Relaxed structures from a DFT study of F at the Σ9 (221)[1-10] symmetric tilt grain boundary in fcc Rh

They can include metastable forms and reference structures, such as a clean host or a free molecule. Learned potentials proposed many of the starting structures, and made any amorphous part.

A slab (FRh151, net moment 3.5 μB), relaxed in r2SCAN with the first 24 atoms held:
152
Lattice="5.3749 8.0623 0 -5.3749 8.0623 0 0 0 36.47" pbc="T T F"
Rh -0.674 2.498 16.539
Rh -3.361 10.56 16.539
Rh -0.673 10.56 16.539
Rh 2.014 10.56 16.539
Rh -4.705 8.234 17.149
Rh -2.017 8.234 17.149
Rh 0.67 8.234 17.149
Rh 3.358 8.234 17.149
Rh -3.361 6.07 17.683
Rh -0.674 6.07 17.683
Rh 2.014 6.069 17.683
Rh -0.673 14.132 17.683
Rh 0.67 2.067 18.78
Rh -2.017 10.13 18.78
Rh 0.67 10.13 18.78
Rh 3.358 10.13 18.78
Rh -0.674 4.225 19.342
Rh 2.014 4.225 19.342
Rh -0.673 12.287 19.342
Rh 2.014 12.287 19.342
Rh -2.017 6.571 19.915
Rh 0.67 6.571 19.915
Rh 3.358 6.571 19.915
Rh 0.67 14.633 19.915
Rh -3.365 5.971 6.5
Rh -0.678 5.971 6.5
Rh 2.01 5.971 6.5
Rh -0.677 14.033 6.5
Rh -2.021 3.79 7.075
Rh 0.666 3.79 7.075
Rh -2.021 11.852 7.075
Rh 0.666 11.852 7.075
Rh -0.677 1.584 7.682
Rh -3.365 9.646 7.682
Rh -0.678 9.646 7.682
Rh 2.01 9.646 7.682
Rh -4.706 7.411 8.236
Rh -2.019 7.411 8.236
Rh 0.668 7.411 8.236
Rh 3.356 7.411 8.236
Rh -3.361 5.15 8.933
Rh -0.673 5.15 8.933
Rh 2.014 5.15 8.933
Rh -0.673 13.212 8.933
Rh 0.671 2.881 9.568
Rh -2.016 10.944 9.568
Rh 0.671 10.944 9.568
Rh 3.359 10.944 9.568
Rh -3.361 8.699 10.165
Rh -0.673 8.699 10.165
Rh 2.014 8.699 10.166
Rh 4.702 8.699 10.165
Rh -2.018 6.474 10.822
Rh 0.67 6.474 10.822
Rh 3.357 6.474 10.822
Rh 0.67 14.536 10.822
Rh -0.675 4.231 11.431
Rh 2.012 4.231 11.431
Rh -0.675 12.294 11.431
Rh 2.012 12.294 11.431
Rh 0.669 2.007 12.081
Rh -2.019 10.069 12.081
Rh 0.669 10.069 12.081
Rh 3.356 10.069 12.081
Rh -3.361 7.854 12.703
Rh -0.674 7.854 12.703
Rh 2.014 7.854 12.703
Rh 4.701 7.854 12.703
Rh -2.018 5.595 13.33
Rh 0.67 5.595 13.33
Rh 3.357 5.595 13.33
Rh 0.67 13.658 13.33
Rh -0.675 3.347 13.988
Rh 2.012 3.347 13.989
Rh -0.675 11.41 13.988
Rh 2.012 11.41 13.989
Rh 0.669 1.122 14.62
Rh -2.019 9.184 14.62
Rh 0.669 9.184 14.62
Rh 3.356 9.184 14.62
Rh -3.363 6.948 15.224
Rh -0.675 6.948 15.224
Rh 2.013 6.948 15.224
Rh -0.675 15.01 15.224
Rh -2.019 4.691 15.861
Rh 0.669 4.691 15.861
Rh -2.019 12.753 15.861
Rh 0.669 12.753 15.861
Rh -3.362 8.754 20.605
Rh -0.674 8.752 20.607
Rh 2.012 8.754 20.605
Rh 4.7 8.753 20.606
Rh 0.668 2.943 21.248
Rh 3.357 11.005 21.249
Rh -2.019 11.004 21.251
Rh 0.669 11.005 21.252
Rh -3.362 5.186 21.846
Rh -0.674 5.187 21.844
Rh 2.014 5.185 21.846
Rh -0.674 13.245 21.862
Rh -4.707 7.41 22.478
Rh -2.018 7.41 22.476
Rh 0.669 7.409 22.476
Rh 3.357 7.41 22.479
Rh -0.674 1.588 23.142
Rh -3.362 9.653 23.139
Rh -0.674 9.655 23.139
Rh 2.014 9.652 23.14
Rh -2.014 3.851 23.763
Rh 0.669 3.851 23.763
Rh -2.023 11.911 23.777
Rh 0.677 11.911 23.776
Rh -3.362 6.071 24.382
Rh -0.674 6.066 24.384
Rh 2.014 6.07 24.384
Rh -0.673 14.139 24.381
Rh -4.706 8.292 25.04
Rh -2.018 8.29 25.036
Rh 0.67 8.29 25.036
Rh 3.358 8.292 25.04
Rh -0.673 2.465 25.638
Rh -3.355 10.538 25.643
Rh 2.009 10.539 25.642
Rh -0.673 10.534 25.654
Rh -2.021 4.696 26.297
Rh 0.677 4.694 26.298
Rh -2.004 12.776 26.296
Rh 0.661 12.775 26.296
Rh -3.372 6.945 26.895
Rh -0.672 6.941 26.889
Rh 2.027 6.944 26.896
Rh -0.672 15.046 26.972
Rh -2.021 9.218 27.523
Rh 0.677 9.218 27.523
Rh 0.652 1.134 27.561
Rh 3.377 9.197 27.563
Rh -0.675 3.387 28.185
Rh -0.673 11.487 28.22
Rh 1.995 3.403 28.261
Rh 2.032 11.466 28.259
Rh -2.017 5.636 28.779
Rh 0.664 5.636 28.779
Rh 3.331 5.641 28.76
Rh 0.69 13.703 28.76
Rh -3.324 7.844 29.355
Rh -0.676 7.835 29.385
Rh 1.974 7.843 29.355
Rh 0.703 1.945 29.959
Rh -2.008 10.031 29.951
Rh 0.66 10.028 29.951
Rh 3.324 10.008 29.958
F -0.672 1.287 31.37
